Relaxed structures from a DFT study of one CO molecule in hydrogenated amorphous silicon nitride (SiN:H) with 20% H (modelled as Si44N62H26)

They can include metastable forms, forms that only their symmetry keeps from distorting, and reference structures, such as a clean host or a free molecule. Many lattices were held, and may come from another functional. Learned potentials proposed many of the starting structures, and made any amorphous part.

A cell of the film with one added CO (1 C, 26 H, 62 N, 1 O and 44 Si atoms), relaxed in r2SCAN+rVV10:
134
Lattice="11.0568 -0.1076 -0.2274 -0.1073 10.9765 0.3192 -0.229 0.3193 11.3428" pbc="T T T"
Si 3.027 9.103 0.364
H 2.933 6.753 0.495
N 1.813 1.23 0.565
N 5.542 1.524 0.775
N 3.568 7.497 0.806
N 4.351 10.072 0.803
N 8.616 0.91 1.04
Si 4.716 3.006 0.987
N 6.072 4.117 1.027
N 8.859 4.022 1.062
H 1.259 4.462 1.196
Si 0.716 10.863 1.221
N 0.749 3.611 1.436
N 1.786 9.53 1.493
Si 6.961 0.975 1.593
Si 1.905 2.377 1.817
H 10.115 8.831 1.837
Si 10.328 3.939 1.942
N 3.395 3.212 2.049
N 10.963 0.166 2.148
Si 7.441 3.735 2.079
N 10.726 8.065 2.104
H 6.578 6.456 2.303
H 5.071 5.25 2.365
N 6.562 10.355 2.35
Si 9.54 1.068 2.523
Si 3.847 7.182 2.529
Si 4.905 10.009 2.474
H 7.307 9.702 2.553
N 7.057 2.153 2.849
N 10.64 5.385 2.775
Si 1.27 8.605 2.82
N 4.276 5.576 2.926
N 9.918 2.703 3.091
N 2.27 7.268 3.127
N 4.456 0.244 3.243
Si 10.127 6.957 3.2
N 4.874 8.424 3.223
N 1.952 1.514 3.324
Si 3.438 4.195 3.498
N 7.838 4.605 3.518
Si 7.224 6.19 3.601
N 8.538 7.317 3.672
Si 0.929 0.218 3.78
N 8.766 0.386 3.945
Si 3.483 1.401 4.062
H 2.247 7.036 4.115
Si 9.113 3.621 4.341
N 1.26 9.527 4.294
H 5.025 11.032 4.326
Si 7.389 1.437 4.433
N 1.949 4.537 4.372
N 4.23 2.997 4.526
Si 0.448 5.363 4.494
Si 5.623 8.253 4.836
N 6.114 6.605 4.927
N 0.226 7.045 4.877
H 1.91 3.802 5.089
N 10.293 4.487 5.263
Si 8.524 7.982 5.273
N 0.305 0.465 5.408
N 8.181 2.629 5.365
N 7.123 9.008 5.387
N 6.153 0.626 5.544
N 9.896 8.982 5.501
N 3.135 0.647 5.575
Si 0.499 8.6 5.625
Si 9.634 10.69 5.551
H 3.595 8.948 5.775
N 4.576 8.838 6.047
Si 4.706 3.713 6.064
H 3.8 4.863 6.134
N 8.39 6.525 6.252
Si 4.573 0.89 6.525
N 6.283 4.358 6.455
Si 6.716 6.062 6.495
Si 9.641 5.396 6.59
Si 7.022 10.276 6.554
Si 1.599 10.979 6.709
Si 7.584 3.292 6.823
N 8.619 10.858 6.919
N 1.433 9.172 7.089
C 1.255 3.289 7.215
N 4.451 2.459 7.253
H 0.795 5.855 7.546
N 8.769 4.283 7.555
N -0.145 6.206 7.693
Si 4.742 9.186 7.749
N 7.364 1.942 7.835
N 1.644 0.75 7.931
Si 8.797 0.938 7.924
H 10.057 1.7 7.89
H 3.897 5.524 7.853
N 6.205 6.79 8.028
N 6.42 9.707 8.052
N 4.043 10.715 8.066
O 0.743 3.477 8.217
H 9.355 3.764 8.204
H 0.729 0.862 8.365
N 3.7 8.028 8.53
H 9.187 8.351 8.601
Si 4.564 6.549 8.654
Si 2.01 8.559 8.743
Si 4.134 2.866 8.922
H 3.08 3.872 9.015
N 9.04 7.431 9.023
Si 10.505 6.53 9.075
Si 2.841 11.181 9.205
Si 6.818 2.248 9.426
Si 7.382 7.119 9.386
N 5.619 3.469 9.59
N 0.897 7.542 9.653
Si 6.975 10.196 9.67
N 3.625 1.442 9.841
N 8.542 11.109 9.78
N 6.233 0.611 9.995
N 2.341 9.768 10.046
N 10.157 5.195 10.149
N 8.218 2.869 10.204
N 7.39 5.618 10.283
N 4.663 6.013 10.274
N 6.853 8.576 10.308
H -0.101 4.696 10.565
Si 5.875 4.882 10.647
H 0.864 7.926 10.6
Si 8.649 4.518 10.696
Si 8.959 1.392 10.759
H 10.389 1.717 10.751
Si 4.802 0.753 10.929
H 2.017 1.731 11.001
H 4.434 6.727 10.98
H 3.761 3.626 11.092
H 6.941 8.442 11.317
H 10.615 10.603 11.294

A cell of the film with one added CO (1 C, 26 H, 62 N, 1 O and 44 Si atoms), relaxed in r2SCAN+rVV10:
134
Lattice="11.0568 -0.1076 -0.2274 -0.1073 10.9765 0.3192 -0.229 0.3193 11.3428" pbc="T T T"
H 10.665 10.333 0.135
Si 3.026 9.135 0.359
H 2.958 6.777 0.489
N 1.758 1.26 0.569
N 5.546 1.554 0.783
N 3.57 7.532 0.814
N 4.336 10.106 0.823
Si 4.716 3.033 0.998
N 6.07 4.141 1.046
N 8.625 0.943 1.056
N 8.863 4.039 1.086
H 1.28 4.525 1.306
Si 0.67 10.895 1.264
N 0.759 3.659 1.46
N 1.753 9.556 1.463
Si 6.966 1.003 1.601
Si 1.899 2.405 1.822
H 10.114 8.84 1.832
Si 10.33 3.968 1.968
N 3.393 3.234 2.057
Si 7.441 3.759 2.098
N 10.732 8.088 2.12
N 10.965 0.205 2.202
H 6.593 6.483 2.312
N 6.577 10.375 2.338
H 5.076 5.28 2.384
Si 9.539 1.101 2.547
Si 3.852 7.213 2.534
H 7.327 9.723 2.526
Si 4.922 10.03 2.475
N 10.65 5.412 2.803
Si 1.274 8.641 2.816
N 7.06 2.176 2.863
N 4.274 5.607 2.935
N 9.923 2.731 3.114
N 2.275 7.305 3.133
N 4.484 0.274 3.232
Si 10.143 6.985 3.221
N 4.889 8.448 3.226
N 1.969 1.545 3.331
Si 3.444 4.221 3.506
N 7.847 4.633 3.533
Si 7.242 6.221 3.609
N 8.554 7.349 3.682
Si 0.947 0.256 3.806
H 5.142 0.076 4.01
N 8.771 0.419 3.964
Si 3.512 1.433 4.043
H 2.253 7.092 4.126
N 1.28 9.561 4.295
Si 7.393 1.466 4.448
Si 9.118 3.647 4.36
N 1.952 4.55 4.393
N 4.251 3.03 4.521
Si 0.453 5.389 4.526
Si 5.647 8.283 4.836
N 6.141 6.639 4.935
N 0.24 7.076 4.906
H 1.883 3.761 5.045
N 10.306 4.495 5.284
Si 8.551 8.012 5.283
N 0.327 0.503 5.431
N 8.177 2.662 5.38
N 7.148 9.037 5.397
N 3.172 0.668 5.544
N 6.162 0.652 5.545
N 9.917 9.025 5.514
Si 0.525 8.645 5.634
Si 9.648 10.734 5.569
H 3.617 8.989 5.76
N 4.596 8.872 6.036
Si 4.712 3.746 6.065
H 3.792 4.885 6.135
N 8.43 6.55 6.26
Si 4.588 0.922 6.518
N 6.282 4.401 6.45
Si 6.747 6.093 6.5
Si 9.662 5.393 6.618
Si 7.034 10.31 6.558
Si 1.644 11.047 6.711
Si 7.566 3.331 6.83
N 8.617 10.929 6.924
N 1.481 9.222 7.098
N 4.462 2.489 7.247
N 8.751 4.307 7.574
H 0.831 5.669 7.591
N -0.081 6.092 7.741
Si 4.76 9.214 7.737
N 7.323 1.989 7.839
N 1.757 0.903 7.883
Si 8.761 1.013 7.931
H 10.025 1.788 7.917
H 3.946 5.515 7.868
N 6.239 6.804 8.037
N 6.43 9.733 8.051
N 4.053 10.739 8.053
H 0.902 1.313 8.239
H 9.324 3.785 8.232
H 9.207 8.142 8.415
N 3.739 8.031 8.505
C 10.449 9.631 8.618
Si 4.6 6.557 8.655
Si 2.069 8.554 8.74
Si 2.969 0.243 8.878
Si 4.089 2.891 8.91
H 2.969 3.846 8.953
N 9.062 7.31 8.991
Si 10.556 6.46 9.105
Si 6.775 2.27 9.436
Si 7.407 7.105 9.396
N 8.574 0.216 9.467
N 5.574 3.502 9.592
O -0.117 10.469 9.568
N 0.952 7.513 9.653
Si 6.959 10.224 9.672
N 3.608 1.474 9.863
N 6.186 0.625 9.99
N 2.41 9.775 10.024
N 8.166 2.896 10.231
N 10.179 5.157 10.198
N 7.384 5.626 10.315
N 4.67 6.047 10.284
N 6.909 8.591 10.301
H 0.928 7.899 10.601
H 10.366 1.762 10.7
Si 8.639 4.525 10.722
H -0.094 4.687 10.734
Si 5.865 4.899 10.664
Si 8.937 1.428 10.765
Si 4.784 0.783 10.946
H 2.011 1.715 11.022
H 4.465 6.779 10.977
H 3.755 3.66 11.107
H 7.012 8.462 11.309

A cell of the film with one added CO (1 C, 26 H, 62 N, 1 O and 44 Si atoms), relaxed in r2SCAN+rVV10:
134
Lattice="11.0568 -0.1076 -0.2274 -0.1073 10.9765 0.3192 -0.229 0.3193 11.3428" pbc="T T T"
Si 3.015 9.073 0.397
H 2.916 6.72 0.522
N 1.793 1.195 0.569
N 5.531 1.484 0.801
N 3.549 7.462 0.836
N 4.346 10.032 0.83
Si 4.703 2.965 1.006
N 8.606 0.87 1.066
N 8.848 3.978 1.087
N 6.06 4.077 1.051
H 1.252 4.43 1.242
Si 0.695 10.824 1.262
N 0.742 3.569 1.447
N 1.785 9.511 1.541
Si 6.95 0.934 1.617
Si 1.897 2.335 1.837
H 10.111 8.8 1.889
Si 10.319 3.895 1.963
N 3.384 3.17 2.072
Si 7.427 3.693 2.102
N 10.722 8.025 2.131
N 10.936 0.102 2.192
H 6.568 6.422 2.326
H 5.061 5.209 2.388
N 6.555 10.315 2.378
Si 4.899 9.966 2.5
Si 9.524 1.025 2.554
Si 3.837 7.142 2.556
H 7.301 9.662 2.577
N 10.639 5.345 2.791
N 7.047 2.111 2.873
N 4.267 5.535 2.949
Si 1.265 8.565 2.854
N 9.909 2.661 3.115
Si 10.121 6.914 3.224
N 2.262 7.226 3.159
N 4.866 8.382 3.249
N 4.45 0.196 3.277
N 1.95 1.446 3.325
Si 3.43 4.153 3.518
N 7.824 4.565 3.538
Si 7.214 6.151 3.624
N 8.532 7.274 3.697
Si 0.916 0.167 3.81
N 8.75 0.346 3.974
Si 3.474 1.354 4.085
H 2.239 6.996 4.148
N 1.256 9.481 4.33
Si 9.095 3.58 4.361
N 1.934 4.486 4.386
H 5.023 10.987 4.358
Si 7.373 1.397 4.46
N 4.217 2.954 4.549
Si 0.434 5.318 4.517
N 0.217 7 4.908
Si 5.614 8.213 4.862
N 6.108 6.566 4.952
H 1.894 3.739 5.085
N 10.266 4.453 5.272
Si 8.515 7.94 5.299
N 0.294 0.427 5.435
N 8.165 2.591 5.388
N 7.115 8.968 5.415
N 9.886 8.942 5.526
N 3.113 0.62 5.607
N 6.14 0.586 5.573
Si 9.622 10.651 5.576
Si 0.49 8.556 5.655
H 3.586 8.91 5.797
Si 4.696 3.676 6.086
H 3.795 4.831 6.145
N 4.566 8.8 6.072
N 8.384 6.486 6.281
N 6.274 4.32 6.48
Si 6.71 6.023 6.521
Si 4.557 0.855 6.556
Si 9.633 5.348 6.611
Si 7.011 10.238 6.581
Si 1.582 10.944 6.745
Si 7.572 3.252 6.848
N 8.609 10.819 6.946
N 1.417 9.131 7.123
O 1.303 3.49 7.154
N 4.438 2.427 7.277
H 0.804 5.834 7.543
N 8.76 4.239 7.579
N -0.148 6.127 7.73
Si 4.729 9.151 7.774
Si 8.789 0.904 7.946
H 10.05 1.677 7.903
N 7.353 1.902 7.861
H 3.89 5.484 7.879
N 1.614 0.699 7.977
N 6.199 6.75 8.054
N 6.408 9.671 8.08
N 4.024 10.677 8.09
C 0.93 3.299 8.215
H 9.339 3.727 8.241
H 0.697 0.721 8.42
N 3.692 7.989 8.556
H 9.186 8.297 8.614
Si 4.557 6.511 8.679
Si 2.003 8.519 8.774
Si 4.13 2.822 8.951
N 9.038 7.381 9.045
H 3.077 3.833 9.057
Si 10.502 6.478 9.103
Si 2.826 11.144 9.242
Si 7.378 7.077 9.41
Si 6.809 2.207 9.453
N 5.614 3.431 9.615
N 0.893 7.493 9.678
Si 6.97 10.157 9.696
N 8.541 11.072 9.802
N 3.634 1.4 9.856
N 6.234 0.57 10.03
N 2.33 9.725 10.079
N 8.21 2.829 10.228
N 10.149 5.149 10.181
N 7.382 5.578 10.31
N 4.656 5.976 10.299
N 6.856 8.536 10.332
H -0.112 4.647 10.597
H 0.859 7.874 10.626
Si 8.639 4.477 10.723
Si 5.866 4.843 10.673
Si 8.944 1.352 10.785
H 10.373 1.678 10.778
Si 4.79 0.716 10.954
H 1.546 1.905 10.974
H 4.425 6.689 11.005
H 3.752 3.593 11.112
H 6.951 8.402 11.341
H 10.606 10.566 11.325

A cell of the film with one added CO (1 C, 26 H, 62 N, 1 O and 44 Si atoms), relaxed in r2SCAN+rVV10:
134
Lattice="10.9457 0.0126 0.1342 0.0137 10.8447 -0.291 0.1327 -0.2902 11.6509" pbc="T T T"
N 7.646 4.161 0.005
Si 2.068 7.416 -0.018
N 9.9 9.202 0.022
Si 4.76 0.765 0.1
N 3.569 6.464 0.22
N 4.508 4.026 0.29
N 9.461 6.44 0.369
N 6.526 6.565 0.421
N 0.949 3.101 0.503
H 1.926 2.765 0.558
Si 6.14 3.345 0.576
Si 7.959 5.659 0.828
H 7.984 -0.007 0.975
Si 0.064 1.702 1.038
Si 10.17 7.878 1.12
N 5.047 8.719 1.221
N 1.174 0.357 1.284
N 0.973 7.556 1.305
Si 3.821 5.252 1.424
H 1.761 4.228 1.63
N 4.664 0.6 1.811
Si 5.873 7.34 1.826
H 3.216 2.652 1.979
N 2.413 4.778 2.221
Si 4.44 9.931 2.312
H 9.059 2.11 2.416
N 5.854 3.213 2.359
H 9.427 8.014 2.367
H 7.493 8.797 2.418
N 7.751 5.298 2.519
N 5.041 5.916 2.528
N 10.063 2.065 2.606
Si 4.428 2.152 2.597
N 2.802 9.525 2.622
Si 1.506 10.662 2.575
Si 1.63 8.192 2.794
N 6.949 8.108 2.948
H 8.586 4.985 3.012
N 0.43 9.403 3.091
Si 6.212 4.757 3.157
H 0.194 5.103 3.545
Si 1.678 5.165 3.696
N 1.258 1.201 3.847
N 2.07 6.902 3.876
N 5.21 10.122 3.867
Si 10.473 1.481 4.188
N 3.976 1.842 4.237
H 9.441 7.483 4.272
Si 6.248 8.837 4.342
N 9.31 0.16 4.451
H 4.772 7.064 4.548
Si 10.361 9.631 4.525
H 2.348 7.251 4.79
Si 2.347 2.14 4.874
N 2.051 3.902 4.907
N 6.236 4.689 4.909
Si 5.155 0.824 4.984
N 6.714 1.561 5
N 9.654 8.169 4.992
N 5.525 7.464 5.121
N 7.328 9.55 5.446
Si 7.923 0.344 5.513
H 8.85 4.316 5.476
Si 6.757 3.199 5.708
H 1.466 4.059 5.736
N 10.661 2.06 5.832
N 0.269 10.095 5.798
N 8.409 3.497 5.875
Si 6.352 6.19 5.936
H 3.051 9.662 5.936
Si 8.424 8.352 6.16
N 2.119 1.333 6.479
N 7.915 6.751 6.549
O 0.958 7.066 6.493
N 4.721 0.8 6.618
H 0.147 9.442 6.566
Si 0.48 0.822 6.698
Si 9.346 2.452 6.82
H 5.216 8.857 6.846
Si 3.219 0.092 6.954
N 8.431 0.944 7.06
H 9.94 5.236 7.05
N 6.075 3.185 7.337
H 3.123 6.108 7.347
C 1.089 7.849 7.313
N 5.62 5.923 7.452
N 8.948 9.072 7.611
Si 8.882 5.912 7.835
Si 5.248 1.812 7.937
N 5.165 8.713 7.851
H 9.87 3.073 8.026
H 1.065 5.159 8.134
Si 9.002 -0.122 8.339
Si 6.26 4.623 8.348
N 3.185 6.507 8.289
N 10.596 0.551 8.397
Si 4.805 7.142 8.41
H 8.544 8.59 8.417
H 7.772 2.408 8.514
N 3.334 -0.126 8.658
N 6.073 0.586 8.811
N 7.926 4.849 8.81
Si 4.997 10.127 8.793
H 10.222 7.599 8.904
N 4.098 2.426 9.124
N 9.699 6.753 9.116
Si 1.994 5.648 9.171
H 1.482 9.546 9.206
N 8.01 2.324 9.495
Si 2.94 1.263 9.605
N 1.354 1.93 9.609
N 8.357 10.556 9.726
Si 0.227 0.681 9.845
N 5.352 4.722 9.781
N 1.067 10.082 9.967
Si 7.151 0.978 10.075
Si 8.591 3.776 10.091
N 2.418 4.287 10.147
N 5.171 7.368 10.064
Si 4.057 3.728 10.239
N 10.357 4.177 10.264
N 1.111 6.559 10.37
Si 0.975 3.354 10.496
Si 10.41 5.941 10.488
N 5.271 9.937 10.504
Si 5.327 5.973 10.978
H 10.852 8.989 11.042
N 3.271 0.757 11.22
Si 4.642 8.534 11.208
N 2.913 8.693 11.294
Si 2.171 10.258 11.285
Si 9.151 10.351 11.28
N 10.207 0.918 11.443
N 6.237 1.519 11.454

A cell of the film with one added CO (1 C, 26 H, 62 N, 1 O and 44 Si atoms), relaxed in r2SCAN+rVV10:
134
Lattice="10.9457 0.0126 0.1342 0.0137 10.8447 -0.291 0.1327 -0.2902 11.6509" pbc="T T T"
N 7.646 4.159 0.012
Si 2.074 7.417 -0.011
N 9.919 9.194 0.031
Si 4.762 0.768 0.115
N 3.585 6.467 0.203
N 4.491 4.014 0.281
N 9.453 6.433 0.366
N 6.527 6.557 0.44
H 1.957 2.743 0.499
N 0.985 3.098 0.457
Si 6.129 3.345 0.579
Si 7.958 5.653 0.84
H 8.023 0.003 0.994
Si 0.098 1.701 1.028
Si 10.177 7.862 1.127
N 5.058 8.721 1.233
N 1.187 0.338 1.284
N 0.979 7.525 1.313
Si 3.825 5.254 1.41
H 1.78 4.221 1.544
N 4.64 0.596 1.827
Si 5.871 7.336 1.841
H 3.19 2.658 2
N 2.394 4.795 2.158
Si 4.428 9.919 2.328
H 9.105 2.182 2.402
N 5.833 3.217 2.364
H 9.418 7.984 2.365
H 7.495 8.788 2.434
N 7.743 5.29 2.531
N 5.03 5.914 2.536
N 10.098 2.05 2.604
Si 4.407 2.153 2.604
N 2.796 9.467 2.644
Si 1.49 10.592 2.561
Si 1.609 8.139 2.819
H 8.577 5.005 3.044
N 6.949 8.1 2.965
N 0.403 9.348 3.078
Si 6.2 4.755 3.17
H 0.09 5.103 3.351
Si 1.564 5.117 3.591
N 1.24 1.095 3.852
N 1.95 6.833 3.914
N 5.204 10.124 3.882
Si 10.472 1.424 4.181
N 3.963 1.849 4.251
H 9.413 7.454 4.288
Si 6.242 8.831 4.353
N 9.315 0.11 4.463
Si 10.371 9.579 4.541
H 4.71 7.087 4.644
N 1.8 3.774 4.721
Si 2.303 2.067 4.837
H 2.242 7.112 4.848
N 6.242 4.682 4.929
Si 5.158 0.833 4.994
N 6.725 1.555 5.007
N 9.667 8.116 5.019
N 5.524 7.465 5.141
Si 7.928 0.321 5.523
H 1.099 3.865 5.465
H 8.876 4.315 5.513
N 7.332 9.53 5.455
Si 6.785 3.193 5.722
N 10.665 1.982 5.835
N 0.304 10.005 5.815
N 8.444 3.468 5.86
Si 6.345 6.192 5.954
H 3.11 9.637 5.965
Si 8.428 8.333 6.176
C 3.431 4.982 6.281
N 2.119 1.281 6.461
H 0.256 9.292 6.537
N 4.738 0.823 6.631
N 7.915 6.732 6.556
Si 0.491 0.746 6.699
Si 9.364 2.415 6.822
H 5.392 8.907 6.865
Si 3.25 0.083 6.963
O 3.395 4.071 6.971
H 9.956 5.241 7.037
N 8.436 0.92 7.069
N 6.117 3.195 7.36
N 5.626 5.952 7.488
H 2.737 7.06 7.475
N 8.943 9.056 7.626
Si 8.898 5.909 7.835
N 5.25 8.751 7.858
Si 5.274 1.825 7.955
H 9.892 3.056 8.016
H 1.067 5.406 8.042
Si 9.007 -0.143 8.353
N 10.607 0.523 8.398
Si 6.281 4.642 8.365
N 3.131 6.829 8.389
Si 4.83 7.202 8.422
H 8.575 8.558 8.439
H 7.784 2.411 8.53
N 3.362 -0.13 8.668
N 6.104 0.599 8.821
N 7.945 4.856 8.824
H 10.31 7.549 8.839
Si 5.033 10.145 8.808
Si 1.992 5.773 9.135
N 9.723 6.761 9.1
N 4.139 2.411 9.165
H 1.559 9.576 9.202
N 8.036 2.321 9.509
Si 2.966 1.261 9.612
N 1.38 1.933 9.583
N 8.371 10.552 9.744
Si 0.253 0.68 9.837
N 5.353 4.744 9.782
N 2.422 4.341 10.034
N 1.092 10.076 9.958
Si 7.172 0.98 10.095
Si 8.605 3.777 10.102
N 5.229 7.39 10.075
Si 4.054 3.752 10.22
N 10.369 4.184 10.25
Si 0.998 3.376 10.444
N 1.093 6.578 10.394
Si 10.409 5.947 10.49
N 5.281 9.947 10.519
Si 5.344 5.993 10.977
H 10.859 8.954 11.035
N 3.274 0.755 11.229
Si 4.658 8.539 11.219
N 2.928 8.691 11.312
Si 2.186 10.25 11.285
Si 9.178 10.348 11.29
N 10.239 0.912 11.437
N 6.249 1.513 11.475

A cell of the film with one added CO (1 C, 26 H, 62 N, 1 O and 44 Si atoms), relaxed in r2SCAN+rVV10:
134
Lattice="10.9457 0.0126 0.1342 0.0137 10.8447 -0.291 0.1327 -0.2902 11.6509" pbc="T T T"
Si 2.063 7.41 -0.029
Si 4.792 0.749 0.067
N 4.503 4.041 0.241
N 3.542 6.443 0.225
N 9.428 6.497 0.298
N 9.963 9.352 0.338
N 6.46 6.462 0.42
H 1.997 2.829 0.515
N 1.014 3.144 0.456
Si 6.146 3.349 0.529
H 10.821 9.854 0.603
Si 7.951 5.65 0.792
H 7.954 0.167 0.883
Si 0.14 1.748 1.027
Si 10.182 7.836 1.176
N 5.058 8.69 1.192
N 1.217 0.356 1.272
N 0.996 7.515 1.314
Si 3.813 5.236 1.427
H 1.744 4.264 1.637
N 4.686 0.581 1.779
Si 5.861 7.302 1.811
H 3.239 2.636 1.955
N 2.416 4.772 2.248
N 5.865 3.212 2.313
H 7.508 8.763 2.342
Si 4.473 9.909 2.286
H 9.154 2.213 2.412
N 7.757 5.291 2.482
N 5.024 5.899 2.542
H 9.517 7.741 2.474
Si 4.456 2.135 2.567
N 10.151 2.092 2.608
N 2.839 9.486 2.62
Si 1.558 10.639 2.567
Si 1.65 8.157 2.803
N 6.975 8.083 2.896
H 8.592 5.108 3.034
Si 6.223 4.746 3.134
N 0.461 9.387 3.066
H 0.2 5.019 3.574
Si 1.681 5.13 3.73
N 1.323 1.178 3.835
N 5.26 10.112 3.829
N 2.003 6.88 3.952
Si 10.541 1.467 4.179
N 4.029 1.829 4.213
H 9.523 7.474 4.267
Si 6.298 8.823 4.296
N 9.386 0.144 4.448
Si 10.429 9.611 4.531
H 4.752 7.106 4.582
Si 2.406 2.116 4.868
N 2.1 3.873 4.924
N 6.284 4.677 4.886
H 2.111 7.248 4.899
Si 5.214 0.81 4.953
N 6.771 1.548 4.966
N 9.747 8.135 5.008
N 5.565 7.468 5.093
N 7.391 9.534 5.389
Si 7.982 0.333 5.486
H 8.903 4.31 5.465
Si 6.814 3.187 5.679
N 10.73 2.025 5.828
N 8.472 3.469 5.829
H 1.55 4.017 5.779
N 0.365 10.047 5.797
Si 6.374 6.187 5.907
H 3.127 9.633 5.904
Si 8.479 8.346 6.13
N 2.186 1.304 6.464
N 7.936 6.753 6.515
H 0.365 9.322 6.509
N 4.787 0.779 6.589
Si 0.55 0.787 6.69
Si 9.405 2.435 6.795
H 5.402 8.859 6.842
Si 3.288 0.06 6.925
N 8.48 0.938 7.035
H 9.961 5.238 6.987
H 2.966 6.436 7.223
N 6.123 3.179 7.307
N 5.622 5.922 7.419
N 8.989 9.076 7.576
Si 8.916 5.921 7.789
N 5.243 8.713 7.835
Si 5.297 1.801 7.908
H 9.913 3.079 7.998
H 1.052 5.301 8.022
N 3.136 6.665 8.206
Si 9.069 -0.129 8.306
Si 6.284 4.63 8.312
H 8.47 8.619 8.342
N 10.654 0.55 8.373
Si 4.801 7.151 8.362
H 7.809 2.416 8.467
N 3.38 -0.151 8.63
N 6.12 0.575 8.794
N 7.951 4.881 8.783
H 10.32 7.584 8.793
Si 5.041 10.119 8.772
N 9.788 6.752 9.037
N 4.126 2.403 9.08
Si 1.995 5.729 9.079
H 1.467 9.512 9.22
N 8.031 2.35 9.454
Si 2.969 1.243 9.568
N 1.393 1.941 9.581
N 5.362 4.707 9.733
N 8.453 10.607 9.702
Si 0.264 0.692 9.83
C 7.586 8.103 9.934
Si 7.202 0.993 10.045
N 2.438 4.327 10.014
N 5.1 7.319 10.047
N 1.092 10.104 9.955
Si 8.618 3.794 10.056
Si 4.058 3.723 10.166
N 10.383 4.2 10.235
N 1.13 6.569 10.349
Si 1.014 3.385 10.433
Si 10.438 5.968 10.448
N 5.288 9.906 10.483
Si 5.271 5.917 10.968
O 7.738 8.245 11.058
N 3.305 0.75 11.187
Si 4.627 8.514 11.19
N 2.912 8.689 11.294
Si 2.203 10.26 11.251
Si 9.198 10.414 11.301
N 10.271 0.957 11.448
N 6.254 1.519 11.413
N 7.803 3.86 11.618

A cell of the film with one added CO (1 C, 26 H, 62 N, 1 O and 44 Si atoms), relaxed in r2SCAN+rVV10:
134
Lattice="11.3956 -0.1484 0.1518 -0.1483 11.091 -0.0746 0.1514 -0.0749 10.7624" pbc="T T T"
N 1.53 4.745 0.129
N 7.656 5.656 0.203
Si 8.648 2.429 0.345
N 1.594 10.496 0.362
N 5.617 3.978 0.456
Si 3.832 7.224 0.516
N 6.028 10.247 0.455
H 2.598 10.483 0.54
N 9.854 1.221 0.559
Si 11.043 2.416 0.745
N 9.782 3.668 0.886
N 7.258 1.716 1.045
Si 6.656 6.903 0.952
H 3.641 5.897 1.105
N 0.719 7.418 1.085
Si 7.547 9.736 1.113
Si 0.722 9.262 1.254
N 10.551 9.875 1.339
Si 8.817 5.003 1.434
N 3.292 3.058 1.471
H 3.505 8.273 1.505
Si 1.716 3.869 1.601
N 7.615 8.131 1.692
N 0.719 2.436 1.892
Si 5.988 4.45 2.151
N 9.637 6.281 2.237
N 5.792 6.162 2.281
Si -0.025 6.431 2.336
H 5.094 0.209 2.444
N 8.069 10.774 2.437
N 7.709 4.265 2.57
N 0.638 4.85 2.565
Si 7.222 1.168 2.707
N 5.421 1.101 2.832
Si 9.768 10.365 2.816
Si 4.105 2.278 2.869
N 1.265 9.271 2.874
Si 8.688 7.588 2.985
H 1.629 10.185 3.117
Si 0.95 1.597 3.322
N 5.017 3.695 3.426
N 2.714 1.471 3.581
N 9.768 8.807 3.573
N 11.213 0.163 3.733
H 5.237 8.261 3.654
C 4.058 9.934 3.702
Si 5.849 6.947 3.845
N 0.177 7.045 3.905
Si 0.012 8.708 3.929
N 7.905 2.036 4.083
Si 0.15 4.195 4.112
Si 8.198 3.804 4.176
N 7.543 7.158 4.213
H 2.926 1.108 4.514
N 0.422 2.586 4.611
N 9.839 4.373 4.784
O 4.225 10.171 4.807
Si 5.292 4.363 5.011
N 1.452 4.924 5.007
N 4.888 6.098 5.08
H 7.886 6.754 5.082
N 7.001 4.399 5.298
Si 1.024 6.52 5.271
N 9.299 0.028 5.439
Si 10.85 10.896 5.35
N 0.207 9.458 5.46
Si 8.02 1.203 5.621
N 2.34 7.55 5.581
H 6.87 10.195 5.57
H 1.832 4.463 5.833
H 8.784 10.391 5.977
N 6.911 -0.024 6.164
Si 0.56 2.425 6.305
H 4.989 2.463 6.332
N 4.627 3.422 6.322
Si 3.779 6.783 6.264
Si 1.706 9.03 6.307
H 2.554 10.213 6.297
Si 10.163 4.913 6.468
N 0.194 0.766 6.67
N 11.214 6.325 6.689
H 1.961 2.612 6.774
N 7.817 2.446 6.891
H 4.317 -0.005 6.952
Si 7.353 4.135 6.974
H 9.673 9.115 7.111
N 10.998 3.535 7.154
N 8.704 5.156 7.309
N 3.489 5.481 7.396
N 4.167 8.062 7.369
H 5.148 8.264 7.584
N 4.86 0.386 7.72
N 9.272 9.834 7.717
Si 6.283 10.866 7.722
Si 4.491 4.175 7.902
H 8.561 6 7.858
N 1.495 8.456 7.943
H 2.377 1.136 7.986
H 11.438 3.867 8.017
Si 0.114 7.366 8.003
Si 10.553 0.045 8.13
H 10.244 2.269 8.23
H 3.103 5.912 8.241
H 1.492 4.203 8.338
N 6.21 4.442 8.347
H 10.343 8.011 8.446
N 9.72 1.433 8.526
Si 8.138 1.949 8.502
N 6.546 9.296 8.514
Si 3.071 8.359 8.707
N 2.495 0.478 8.75
H 8.401 7.629 8.934
Si 8.244 9.1 8.892
N 7.108 0.744 9.061
Si 4.068 0.203 9.209
N 3.679 3.46 9.304
N 0.275 6.267 9.281
N 11.187 10.594 9.47
Si 1.953 3.581 9.562
N 3.99 9.595 9.588
N 8.121 3.142 9.712
H 10.814 5.626 9.688
Si 1.334 0.442 9.944
N 2.863 7.138 9.931
Si 6.947 4.356 9.991
Si 5.584 9.087 9.987
N 0.993 2.204 10.069
N 8.639 9.801 10.407
N 4.805 1.22 10.451
Si 1.419 6.373 10.521
Si 6.447 0.727 10.688
N 5.602 7.485 10.652
Si 4.423 2.901 10.786
Si 10.08 10.597 10.759
